Relaxed structures from a DFT study of these cases:
- MoF6 adsorbed on a full inhibitor layer of bis(dimethylamino)dimethylsilane (bound by SiMe2(NMe2)2 → SiC4H12N* + C2H6N*; 1.3 per nm²) on bare W(110)
- the reaction MoF6 → MoF5* + F* at a full inhibitor layer of bis(dimethylamino)dimethylsilane (bound by SiMe2(NMe2)2 → SiC4H12N* + C2H6N*; 1.3 per nm²) on bare W(110)
- MoF6 adsorbed on a full inhibitor layer of bis(dimethylamino)dimethylsilane (bound by SiMe2(NMe2)2 → SiC4H12N* + C2H6N*; 1.3 per nm²), less one molecule per cell, on bare W(110)
- the reaction MoF6 → MoF5* + F* at a full inhibitor layer of bis(dimethylamino)dimethylsilane (bound by SiMe2(NMe2)2 → SiC4H12N* + C2H6N*; 1.3 per nm²), less one molecule per cell, on bare W(110)

They can include metastable forms and reference structures, such as a clean host or a free molecule. Learned potentials proposed many of the starting structures, and made any amorphous part.

A slab (C12F6H36MoN4Si2W84), relaxed in r2SCAN+rVV10 with the first 42 atoms held:
145
Lattice="12.9382 0 0 -5.9863 11.47 0 0 0 27.5" pbc="T T F"
W 3.862 0.273 6
W 11.586 0.819 6
W 6.373 1.365 6
W 1.159 1.912 6
W 8.883 2.458 6
W 3.669 3.004 6
W -1.545 3.55 6
W 6.179 4.096 6
W 0.965 4.643 6
W 8.69 5.189 6
W 3.476 5.735 6
W -1.738 6.281 6
W 5.986 6.827 6
W 0.772 7.374 6
W 8.497 7.92 6
W 3.283 8.466 6
W -1.931 9.012 6
W 5.793 9.558 6
W 0.579 10.104 6
W -4.635 10.651 6
W 3.09 11.197 6
W 0 0 8.235
W 7.724 0.546 8.235
W 2.51 1.092 8.235
W 10.235 1.639 8.235
W 5.021 2.185 8.235
W -0.193 2.731 8.235
W 7.531 3.277 8.235
W 2.317 3.823 8.235
W 10.042 4.37 8.235
W 4.828 4.916 8.235
W -0.386 5.462 8.235
W 7.338 6.008 8.235
W 2.124 6.554 8.235
W -3.09 7.101 8.235
W 4.635 7.647 8.235
W -0.579 8.193 8.235
W 7.145 8.739 8.235
W 1.931 9.285 8.235
W -3.283 9.832 8.235
W 4.441 10.378 8.235
W -0.772 10.924 8.235
W 3.861 0.287 10.445
W -1.537 3.548 10.428
W 8.717 5.159 10.442
W 0.548 10.11 10.447
W 11.587 0.799 10.482
W 6.385 1.404 10.485
W 1.181 1.934 10.478
W 8.887 2.433 10.467
W 3.683 3.029 10.507
W 6.199 4.121 10.47
W 0.994 4.652 10.496
W 3.483 5.737 10.515
W -1.72 6.292 10.47
W 5.982 6.832 10.464
W 0.769 7.382 10.459
W 8.48 7.894 10.471
W 3.266 8.46 10.466
W -1.953 8.991 10.47
W 5.763 9.543 10.475
W -4.649 10.642 10.462
W 3.072 11.189 10.483
W 10.143 4.324 12.541
W 12.921 0.007 12.59
W 2.553 1.09 12.647
W 10.257 1.637 12.599
W 5.049 2.228 12.611
W -0.356 5.437 12.588
W 7.438 5.969 12.587
W 1.866 9.315 12.611
W -3.311 9.831 12.555
W -0.811 10.933 12.571
W 7.667 0.547 12.656
W -0.139 2.707 12.654
W 4.887 4.944 12.747
W -3.045 7.081 12.737
W 4.59 7.71 12.691
W -0.636 8.246 12.691
W 7.119 8.773 12.685
W 2.066 6.59 12.766
W 4.388 10.42 12.765
W 7.615 3.272 12.866
W 2.365 3.823 12.858
F 8.431 6.428 14.488
N -1.778 7.687 14.457
H 2.839 0.209 14.617
F 1.956 6.882 14.649
Mo 6.268 6.891 14.618
H 9.48 1.413 14.674
H 7.132 1.103 14.823
Si 1.098 2.251 14.848
N 7.967 3.494 14.832
H 10.061 3.95 14.792
F 5.049 5.201 14.8
H -0.918 5.751 14.79
F 4.393 7.612 14.815
F 7.272 8.661 14.8
H -2.728 9.571 14.787
Si 2.464 10.263 14.905
H 11.26 1.257 14.979
N 4.209 10.905 14.999
C 10.27 0.874 15.24
N 2.397 3.537 15.171
C 2.008 0.61 15.255
H 4.067 2.233 15.26
C -1.255 6.643 15.349
H -4.703 11.266 15.339
C -2.352 8.704 15.352
C 7.379 0.25 15.481
H 6.033 3.012 15.471
C 9.197 3.901 15.482
H 0.967 5.016 15.671
H 6.136 10.569 15.783
H 0.429 11.281 15.752
C 3.584 3.007 15.862
C 6.951 3.419 15.874
H 9.075 4.881 15.949
H -0.404 7.017 15.928
H -3.186 8.288 15.928
H 5.041 9.195 15.944
H 4.281 3.816 16.046
C 1.912 4.63 16.039
H 2.641 5.436 16.047
H -2.033 6.285 16.035
H -1.593 9.101 16.039
C 5.106 10.273 15.987
H 2.495 0.739 16.227
H 10.08 1.12 16.293
H 9.483 3.187 16.267
H 6.754 4.408 16.303
H 7.827 0.696 16.374
C 0.048 2.342 16.439
H -0.711 3.127 16.429
H 2.892 8.256 16.381
H 1.216 8.789 16.408
C 2.253 9.133 16.398
F 6.538 6.694 16.546
H -0.443 1.385 16.611
H 7.298 2.768 16.686
H 3.298 2.58 16.832
H 4.834 10.603 16.997
H 1.78 4.262 17.061
H 0.713 2.513 17.29
H 2.432 9.712 17.31

A slab (C12F6H36MoN4Si2W84, net moment 1 μB), relaxed in r2SCAN+rVV10 with the first 42 atoms held:
145
Lattice="12.9382 0 0 -5.9863 11.47 0 0 0 27.5" pbc="T T F"
W 3.862 0.273 6
W 11.586 0.819 6
W 6.373 1.365 6
W 1.159 1.912 6
W 8.883 2.458 6
W 3.669 3.004 6
W -1.545 3.55 6
W 6.179 4.096 6
W 0.965 4.643 6
W 8.69 5.189 6
W 3.476 5.735 6
W -1.738 6.281 6
W 5.986 6.827 6
W 0.772 7.374 6
W 8.497 7.92 6
W 3.283 8.466 6
W -1.931 9.012 6
W 5.793 9.558 6
W 0.579 10.104 6
W -4.635 10.651 6
W 3.09 11.197 6
W 0 0 8.235
W 7.724 0.546 8.235
W 2.51 1.092 8.235
W 10.235 1.639 8.235
W 5.021 2.185 8.235
W -0.193 2.731 8.235
W 7.531 3.277 8.235
W 2.317 3.823 8.235
W 10.042 4.37 8.235
W 4.828 4.916 8.235
W -0.386 5.462 8.235
W 7.338 6.008 8.235
W 2.124 6.554 8.235
W -3.09 7.101 8.235
W 4.635 7.647 8.235
W -0.579 8.193 8.235
W 7.145 8.739 8.235
W 1.931 9.285 8.235
W -3.283 9.832 8.235
W 4.441 10.378 8.235
W -0.772 10.924 8.235
W 3.861 0.287 10.444
W -1.538 3.547 10.428
W 8.715 5.16 10.444
W 0.547 10.111 10.446
W 11.586 0.799 10.482
W 6.385 1.404 10.485
W 1.181 1.934 10.478
W 8.886 2.433 10.467
W 3.683 3.029 10.508
W 6.197 4.12 10.468
W 0.992 4.652 10.498
W 3.482 5.736 10.514
W -1.719 6.292 10.471
W 5.983 6.831 10.466
W 0.769 7.383 10.46
W 8.483 7.895 10.466
W 3.267 8.459 10.465
W -1.951 8.992 10.471
W 5.765 9.541 10.474
W -4.65 10.641 10.463
W 3.073 11.188 10.483
W 10.142 4.325 12.539
W 12.921 0.002 12.588
W 2.551 1.09 12.644
W 10.256 1.637 12.601
W 5.048 2.23 12.612
W -0.355 5.437 12.59
W 7.439 5.972 12.585
W 1.867 9.316 12.608
W -3.313 9.83 12.555
W -0.811 10.934 12.572
W 7.668 0.548 12.656
W -0.141 2.706 12.655
W -3.044 7.081 12.735
W 4.584 7.707 12.683
W -0.633 8.246 12.694
W 7.124 8.767 12.683
W 4.885 4.944 12.75
W 2.067 6.586 12.771
W 4.393 10.416 12.765
W 7.608 3.276 12.86
W 2.362 3.821 12.86
F 8.409 6.404 14.512
N -1.781 7.686 14.458
H 2.833 0.21 14.615
H 9.47 1.409 14.664
F 1.981 6.875 14.655
Mo 6.275 6.873 14.668
H 7.131 1.099 14.83
Si 1.088 2.248 14.849
N 7.957 3.501 14.83
H 10.055 3.939 14.788
F 5.039 5.202 14.816
H -0.927 5.749 14.794
F 4.418 7.644 14.804
F 7.246 8.663 14.805
H -2.728 9.573 14.784
Si 2.464 10.258 14.906
H 11.252 1.263 14.969
N 4.208 10.907 15
C 10.263 0.877 15.232
N 2.389 3.532 15.173
C 2 0.606 15.252
H 4.059 2.227 15.265
H -4.709 11.26 15.331
C -1.258 6.644 15.352
C -2.354 8.706 15.351
C 7.377 0.244 15.485
H 6.023 3.019 15.47
C 9.191 3.896 15.478
H 0.959 5.013 15.671
H 6.134 10.586 15.794
H 0.427 11.274 15.754
C 3.574 3.001 15.867
C 6.945 3.417 15.875
H 9.08 4.876 15.949
H -0.404 7.017 15.926
H -3.189 8.292 15.927
C 1.902 4.624 16.042
H -2.035 6.291 16.042
H -1.594 9.103 16.038
H 5.045 9.209 15.965
C 5.105 10.287 15.998
H 4.27 3.809 16.055
H 2.633 5.428 16.056
H 2.483 0.733 16.226
H 10.073 1.129 16.283
H 9.471 3.178 16.262
H 6.754 4.4 16.32
H 7.825 0.685 16.38
C 0.041 2.336 16.443
H -0.715 3.123 16.436
H 2.9 8.253 16.383
H 1.223 8.781 16.411
C 2.258 9.129 16.4
H -0.452 1.38 16.612
F 6.549 6.684 16.594
H 7.294 2.755 16.677
H 3.285 2.572 16.835
H 4.827 10.626 17.003
H 1.765 4.254 17.062
H 0.708 2.502 17.295
H 2.436 9.709 17.312

A slab (C6F6H18MoN2SiW84), relaxed in r2SCAN+rVV10 with the first 42 atoms held:
118
Lattice="12.9382 0 0 -5.9863 11.47 0 0 0 25" pbc="T T F"
W 3.862 0.273 6
W 11.586 0.819 6
W 6.373 1.365 6
W 1.159 1.912 6
W 8.883 2.458 6
W 3.669 3.004 6
W -1.545 3.55 6
W 6.179 4.096 6
W 0.965 4.643 6
W 8.69 5.189 6
W 3.476 5.735 6
W -1.738 6.281 6
W 5.986 6.827 6
W 0.772 7.374 6
W 8.497 7.92 6
W 3.283 8.466 6
W -1.931 9.012 6
W 5.793 9.558 6
W 0.579 10.104 6
W -4.635 10.651 6
W 3.09 11.197 6
W 0 0 8.235
W 7.724 0.546 8.235
W 2.51 1.092 8.235
W 10.235 1.639 8.235
W 5.021 2.185 8.235
W -0.193 2.731 8.235
W 7.531 3.277 8.235
W 2.317 3.823 8.235
W 10.042 4.37 8.235
W 4.828 4.916 8.235
W -0.386 5.462 8.235
W 7.338 6.008 8.235
W 2.124 6.554 8.235
W -3.09 7.101 8.235
W 4.635 7.647 8.235
W -0.579 8.193 8.235
W 7.145 8.739 8.235
W 1.931 9.285 8.235
W -3.283 9.832 8.235
W 4.441 10.378 8.235
W -0.772 10.924 8.235
W 3.852 0.259 10.471
W 11.575 0.798 10.482
W 6.377 1.375 10.472
W 1.161 1.915 10.469
W 8.878 2.445 10.473
W 3.67 3.002 10.465
W -1.537 3.544 10.453
W 6.192 4.117 10.481
W 0.968 4.643 10.475
W 8.696 5.208 10.507
W 3.475 5.73 10.463
W -1.737 6.28 10.464
W 5.996 6.843 10.483
W 0.776 7.376 10.46
W 8.488 7.924 10.511
W 3.3 8.477 10.469
W -1.946 8.987 10.479
W 5.792 9.562 10.462
W 0.573 10.122 10.464
W -4.644 10.642 10.469
W 3.078 11.193 10.478
W 2.501 1.124 12.605
W 10.248 1.628 12.596
W 4.994 2.202 12.612
W -0.175 2.724 12.62
W 10.092 4.333 12.583
W 4.782 4.913 12.609
W -0.352 5.452 12.599
W 2.114 6.557 12.63
W 4.593 7.641 12.571
W -0.527 8.204 12.603
W 1.918 9.292 12.618
W -0.76 10.93 12.577
W 6.952 11.464 12.597
W 7.471 3.3 12.679
W 2.31 3.82 12.652
W 7.176 8.768 12.686
W 7.721 0.583 12.753
W 7.378 5.979 12.777
W -2.995 7.092 12.815
W -3.322 9.801 12.762
W 4.449 10.381 12.781
F 7.069 7.606 14.422
N 7.557 4.515 14.456
H 7.595 1.507 14.683
H 9.729 4.46 14.68
F -3.113 10.345 14.701
F -2.573 6.777 14.79
H 5.477 4.626 14.941
Si 2.446 10.406 14.851
N 4.271 10.392 15.05
H 4.284 8.272 15.231
Mo -3.841 8.412 15.195
H 10.595 1.005 15.307
C 8.784 4.366 15.259
C 7.78 0.646 15.387
C 6.453 4.536 15.438
H 8.804 3.38 15.734
C 4.73 9.147 15.717
H 5.813 9.084 15.666
H 5.999 11.435 15.666
C 10.898 0.052 15.751
H 6.821 0.484 15.881
H 6.43 3.605 16.019
H 8.868 5.15 16.012
F 7.824 9.556 15.998
H 8.496 1.065 16.099
H 6.578 5.386 16.116
H 1.984 8.243 16.061
H 0.616 9.354 16.112
C 1.705 9.289 16.18
F -2.352 8.731 16.276
F 8.435 7.075 16.362
H 10.629 0.046 16.815
H 4.423 9.146 16.769
H 2.01 9.629 17.176

A slab (C6F6H18MoN2SiW84), relaxed in r2SCAN+rVV10 with the first 42 atoms held:
118
Lattice="12.9382 0 0 -5.9863 11.47 0 0 0 25" pbc="T T F"
W 3.862 0.273 6
W 11.586 0.819 6
W 6.373 1.365 6
W 1.159 1.912 6
W 8.883 2.458 6
W 3.669 3.004 6
W -1.545 3.55 6
W 6.179 4.096 6
W 0.965 4.643 6
W 8.69 5.189 6
W 3.476 5.735 6
W -1.738 6.281 6
W 5.986 6.827 6
W 0.772 7.374 6
W 8.497 7.92 6
W 3.283 8.466 6
W -1.931 9.012 6
W 5.793 9.558 6
W 0.579 10.104 6
W -4.635 10.651 6
W 3.09 11.197 6
W 0 0 8.235
W 7.724 0.546 8.235
W 2.51 1.092 8.235
W 10.235 1.639 8.235
W 5.021 2.185 8.235
W -0.193 2.731 8.235
W 7.531 3.277 8.235
W 2.317 3.823 8.235
W 10.042 4.37 8.235
W 4.828 4.916 8.235
W -0.386 5.462 8.235
W 7.338 6.008 8.235
W 2.124 6.554 8.235
W -3.09 7.101 8.235
W 4.635 7.647 8.235
W -0.579 8.193 8.235
W 7.145 8.739 8.235
W 1.931 9.285 8.235
W -3.283 9.832 8.235
W 4.441 10.378 8.235
W -0.772 10.924 8.235
W 0.79 7.371 10.448
W 3.859 0.27 10.465
W 11.56 0.813 10.477
W 6.368 1.359 10.486
W 1.142 1.912 10.455
W 8.874 2.448 10.479
W 3.653 2.973 10.48
W -1.55 3.559 10.461
W 6.188 4.105 10.479
W 0.967 4.635 10.469
W 8.693 5.202 10.495
W 3.479 5.727 10.461
W -1.733 6.296 10.477
W 5.997 6.839 10.47
W 8.49 7.914 10.487
W 3.302 8.473 10.46
W -1.92 9.005 10.468
W 5.797 9.561 10.484
W 0.567 10.108 10.488
W -4.652 10.693 10.465
W 3.072 11.191 10.48
W 0.014 0.037 12.625
W 10.248 1.653 12.596
W 4.995 2.19 12.589
W -0.191 2.704 12.613
W 2.293 3.812 12.616
W 10.088 4.374 12.605
W 4.787 4.914 12.601
W -0.35 5.433 12.607
W 2.15 6.55 12.602
W 4.647 7.646 12.603
W 1.976 9.264 12.632
W -3.231 9.824 12.558
W 7.707 0.591 12.727
W 7.486 3.316 12.69
W 7.362 6.034 12.715
W -0.494 8.133 12.661
W 7.109 8.714 12.663
W -0.764 10.929 12.727
W -3.068 7.098 12.761
W 4.401 10.39 12.761
W 2.509 1.096 12.881
F 7.214 10.17 14.244
N 7.447 4.647 14.444
H 7.554 1.519 14.637
Mo -2.184 9.148 14.719
F 2.576 1.075 14.765
H 5.325 4.601 14.821
H 9.576 4.743 14.782
F -0.454 8.108 14.755
Si 2.523 10.453 14.844
F -3.003 7.296 14.909
F -0.956 10.745 14.917
N 4.357 10.511 15.048
H 10.563 1.148 15.224
C 8.621 4.658 15.333
C 7.797 0.682 15.354
C 6.289 4.597 15.356
H 4.409 8.411 15.36
C 10.906 0.23 15.713
H 11.996 0.208 15.659
H 5.937 9.258 15.687
C 4.855 9.317 15.777
F -3.54 9.842 15.809
H 6.856 0.485 15.868
H 8.659 3.738 15.928
H 8.507 1.158 16.034
H 6.295 3.675 15.953
H 6.296 5.462 16.028
H 8.605 5.524 16.003
H 2.12 8.323 16.151
C 1.881 9.379 16.259
H 0.797 9.481 16.292
H 10.605 0.259 16.769
H 4.587 9.382 16.837
H 2.291 9.747 17.206

A slab (C6F6H18MoN2SiW84, net moment 1.6 μB), relaxed in r2SCAN+rVV10 with the first 42 atoms held:
118
Lattice="12.9382 0 0 -5.9863 11.47 0 0 0 25" pbc="T T F"
W 3.862 0.273 6
W 11.586 0.819 6
W 6.373 1.365 6
W 1.159 1.912 6
W 8.883 2.458 6
W 3.669 3.004 6
W -1.545 3.55 6
W 6.179 4.096 6
W 0.965 4.643 6
W 8.69 5.189 6
W 3.476 5.735 6
W -1.738 6.281 6
W 5.986 6.827 6
W 0.772 7.374 6
W 8.497 7.92 6
W 3.283 8.466 6
W -1.931 9.012 6
W 5.793 9.558 6
W 0.579 10.104 6
W -4.635 10.651 6
W 3.09 11.197 6
W 0 0 8.235
W 7.724 0.546 8.235
W 2.51 1.092 8.235
W 10.235 1.639 8.235
W 5.021 2.185 8.235
W -0.193 2.731 8.235
W 7.531 3.277 8.235
W 2.317 3.823 8.235
W 10.042 4.37 8.235
W 4.828 4.916 8.235
W -0.386 5.462 8.235
W 7.338 6.008 8.235
W 2.124 6.554 8.235
W -3.09 7.101 8.235
W 4.635 7.647 8.235
W -0.579 8.193 8.235
W 7.145 8.739 8.235
W 1.931 9.285 8.235
W -3.283 9.832 8.235
W 4.441 10.378 8.235
W -0.772 10.924 8.235
W 3.852 0.26 10.47
W 11.576 0.798 10.484
W 6.377 1.376 10.473
W 1.16 1.913 10.472
W 8.878 2.444 10.475
W 3.669 2.999 10.465
W -1.538 3.546 10.456
W 6.192 4.115 10.478
W 0.968 4.641 10.473
W 8.693 5.205 10.507
W 3.476 5.73 10.462
W -1.738 6.281 10.463
W 5.994 6.844 10.479
W 0.776 7.373 10.458
W 8.491 7.92 10.513
W 3.297 8.477 10.468
W -1.946 8.994 10.472
W 5.793 9.562 10.462
W 0.573 10.123 10.464
W -4.644 10.638 10.474
W 3.078 11.194 10.479
W 2.502 1.124 12.606
W 10.247 1.633 12.598
W 4.995 2.203 12.613
W -0.176 2.726 12.622
W 10.097 4.345 12.587
W 4.781 4.916 12.606
W -0.348 5.449 12.609
W 2.113 6.556 12.63
W 4.596 7.647 12.571
W -0.538 8.192 12.597
W 1.915 9.289 12.62
W -0.765 10.924 12.575
W 6.949 11.46 12.602
W 7.473 3.301 12.682
W 2.309 3.82 12.651
W 7.168 8.761 12.693
W -3.314 9.797 12.747
W 7.722 0.585 12.753
W 7.353 5.978 12.759
W -2.976 7.098 12.785
W 4.448 10.38 12.784
N 7.526 4.542 14.452
F 7.167 7.616 14.461
H 7.595 1.512 14.682
H 9.69 4.527 14.702
F -3.073 10.399 14.675
F -2.819 6.882 14.792
H 5.436 4.617 14.919
Si 2.45 10.412 14.853
N 4.276 10.404 15.05
H 4.302 8.284 15.242
H 10.585 1.02 15.297
C 8.743 4.45 15.279
C 7.78 0.651 15.386
C 6.412 4.558 15.423
Mo -3.95 8.585 15.366
C 10.895 0.072 15.747
H 5.826 9.111 15.673
C 4.743 9.164 15.723
H 5.996 11.46 15.669
H 8.768 3.488 15.8
H 6.82 0.487 15.879
H 6.403 3.637 16.02
H 8.8 5.27 15.998
H 8.494 1.073 16.098
H 6.513 5.421 16.089
H 1.995 8.246 16.057
H 0.624 9.354 16.116
F 7.786 9.868 16.093
C 1.713 9.291 16.179
F -2.447 8.856 16.456
F 8.366 7.273 16.584
H 10.622 0.069 16.81
H 4.439 9.167 16.775
H 2.021 9.63 17.174

A slab (C6F6H18MoN2SiW84), relaxed in r2SCAN+rVV10 with the first 42 atoms held:
118
Lattice="12.9382 0 0 -5.9863 11.47 0 0 0 25" pbc="T T F"
W 3.862 0.273 6
W 11.586 0.819 6
W 6.373 1.365 6
W 1.159 1.912 6
W 8.883 2.458 6
W 3.669 3.004 6
W -1.545 3.55 6
W 6.179 4.096 6
W 0.965 4.643 6
W 8.69 5.189 6
W 3.476 5.735 6
W -1.738 6.281 6
W 5.986 6.827 6
W 0.772 7.374 6
W 8.497 7.92 6
W 3.283 8.466 6
W -1.931 9.012 6
W 5.793 9.558 6
W 0.579 10.104 6
W -4.635 10.651 6
W 3.09 11.197 6
W 0 0 8.235
W 7.724 0.546 8.235
W 2.51 1.092 8.235
W 10.235 1.639 8.235
W 5.021 2.185 8.235
W -0.193 2.731 8.235
W 7.531 3.277 8.235
W 2.317 3.823 8.235
W 10.042 4.37 8.235
W 4.828 4.916 8.235
W -0.386 5.462 8.235
W 7.338 6.008 8.235
W 2.124 6.554 8.235
W -3.09 7.101 8.235
W 4.635 7.647 8.235
W -0.579 8.193 8.235
W 7.145 8.739 8.235
W 1.931 9.285 8.235
W -3.283 9.832 8.235
W 4.441 10.378 8.235
W -0.772 10.924 8.235
W 3.868 0.263 10.449
W -1.761 6.297 10.44
W 11.587 0.822 10.489
W 6.389 1.363 10.476
W 1.17 1.935 10.482
W 8.886 2.439 10.475
W 3.674 2.96 10.458
W -1.532 3.575 10.477
W 6.19 4.104 10.466
W 0.963 4.643 10.476
W 8.676 5.184 10.471
W 3.46 5.711 10.477
W 5.98 6.838 10.467
W 0.765 7.358 10.479
W 8.48 7.918 10.472
W 3.286 8.461 10.487
W -1.934 9.019 10.459
W 5.791 9.559 10.462
W 0.59 10.108 10.472
W -4.626 10.681 10.486
W 3.086 11.19 10.486
W 10.244 1.654 12.591
W 5.035 2.154 12.566
W 10.024 4.379 12.578
W 4.84 4.916 12.563
W -3.11 7.114 12.585
W 4.65 7.651 12.6
W -0.6 8.243 12.6
W 7.14 8.726 12.631
W -3.285 9.809 12.611
W -0.762 10.916 12.6
W 6.951 11.467 12.581
W -0.178 2.771 12.747
W 7.492 3.305 12.688
W 2.389 3.765 12.68
W -0.471 5.526 12.692
W 7.369 6.014 12.719
W 1.92 9.287 12.652
W 7.726 0.58 12.752
W 2.101 6.534 12.757
W 4.453 10.381 12.781
W 2.537 1.034 12.856
N 7.434 4.641 14.44
F 2.454 1.035 14.741
H 7.575 1.518 14.688
Mo 0.971 4.632 14.698
F 2.762 3.715 14.797
H 5.305 4.555 14.785
H 9.564 4.733 14.786
F -0.767 5.654 14.824
F -0.107 2.891 14.861
F 2.051 6.37 14.858
Si 2.555 10.467 14.858
N 4.391 10.561 15.037
H 10.562 1.213 15.134
C 6.262 4.577 15.334
C 8.606 4.691 15.334
C 7.829 0.684 15.4
H 4.52 8.473 15.407
H 12.05 0.317 15.461
C 10.965 0.312 15.614
H 6.042 9.367 15.585
C 4.964 9.405 15.763
H 6.896 0.48 15.928
H 6.272 3.661 15.939
H 8.633 3.807 15.983
H 6.239 5.446 16
H 8.594 5.593 15.956
H 8.543 1.155 16.079
H 2.224 8.294 16.111
C 1.919 9.332 16.22
H 0.827 9.36 16.198
F 0.97 4.63 16.628
H 10.762 0.373 16.69
H 4.774 9.497 16.839
H 2.251 9.708 17.194

A slab (C6F6H18MoN2SiW84, net moment 1 μB), relaxed in r2SCAN+rVV10 with the first 42 atoms held:
118
Lattice="12.9382 0 0 -5.9863 11.47 0 0 0 25" pbc="T T F"
W 3.862 0.273 6
W 11.586 0.819 6
W 6.373 1.365 6
W 1.159 1.912 6
W 8.883 2.458 6
W 3.669 3.004 6
W -1.545 3.55 6
W 6.179 4.096 6
W 0.965 4.643 6
W 8.69 5.189 6
W 3.476 5.735 6
W -1.738 6.281 6
W 5.986 6.827 6
W 0.772 7.374 6
W 8.497 7.92 6
W 3.283 8.466 6
W -1.931 9.012 6
W 5.793 9.558 6
W 0.579 10.104 6
W -4.635 10.651 6
W 3.09 11.197 6
W 0 0 8.235
W 7.724 0.546 8.235
W 2.51 1.092 8.235
W 10.235 1.639 8.235
W 5.021 2.185 8.235
W -0.193 2.731 8.235
W 7.531 3.277 8.235
W 2.317 3.823 8.235
W 10.042 4.37 8.235
W 4.828 4.916 8.235
W -0.386 5.462 8.235
W 7.338 6.008 8.235
W 2.124 6.554 8.235
W -3.09 7.101 8.235
W 4.635 7.647 8.235
W -0.579 8.193 8.235
W 7.145 8.739 8.235
W 1.931 9.285 8.235
W -3.283 9.832 8.235
W 4.441 10.378 8.235
W -0.772 10.924 8.235
W 3.868 0.262 10.449
W -1.758 6.296 10.445
W 11.588 0.822 10.489
W 6.388 1.364 10.477
W 1.17 1.934 10.479
W 8.886 2.439 10.475
W 3.672 2.961 10.463
W -1.532 3.574 10.476
W 6.189 4.104 10.466
W 0.963 4.643 10.478
W 8.676 5.185 10.471
W 3.46 5.711 10.476
W 5.98 6.839 10.467
W 0.765 7.358 10.478
W 8.481 7.917 10.474
W 3.286 8.46 10.486
W -1.934 9.018 10.458
W 5.791 9.56 10.462
W 0.59 10.108 10.472
W -4.626 10.681 10.485
W 3.087 11.189 10.487
W 10.245 1.653 12.59
W 5.038 2.151 12.567
W 10.025 4.378 12.576
W 4.838 4.917 12.562
W -3.112 7.116 12.588
W 4.647 7.651 12.596
W -0.6 8.24 12.598
W 7.14 8.726 12.633
W -3.286 9.808 12.61
W -0.761 10.915 12.599
W 6.949 11.467 12.58
W 7.491 3.304 12.687
W 2.385 3.767 12.687
W -0.468 5.525 12.7
W 7.369 6.012 12.719
W 1.924 9.288 12.651
W 7.725 0.581 12.752
W -0.176 2.766 12.751
W 2.101 6.539 12.762
W 4.453 10.38 12.78
W 2.537 1.036 12.856
N 7.434 4.641 14.441
F 2.457 1.029 14.74
H 7.582 1.52 14.689
Mo 0.975 4.635 14.746
F -0.12 2.869 14.85
F 2.788 3.711 14.779
H 5.303 4.567 14.786
H 9.565 4.717 14.789
F -0.803 5.637 14.809
F 2.068 6.393 14.853
Si 2.557 10.466 14.858
N 4.393 10.569 15.034
H 10.556 1.223 15.123
C 6.261 4.578 15.334
C 8.605 4.69 15.336
C 7.826 0.681 15.4
H 4.533 8.483 15.41
H 12.047 0.333 15.453
C 10.962 0.325 15.605
H 6.051 9.385 15.585
C 4.972 9.418 15.763
H 6.887 0.476 15.917
H 6.265 3.659 15.934
H 8.599 5.599 15.95
H 8.625 3.813 15.993
H 6.243 5.444 16.005
H 8.534 1.148 16.088
H 2.24 8.294 16.113
H 0.836 9.349 16.198
C 1.928 9.33 16.222
H 10.76 0.39 16.682
F 0.977 4.632 16.666
H 4.783 9.513 16.839
H 2.255 9.707 17.197
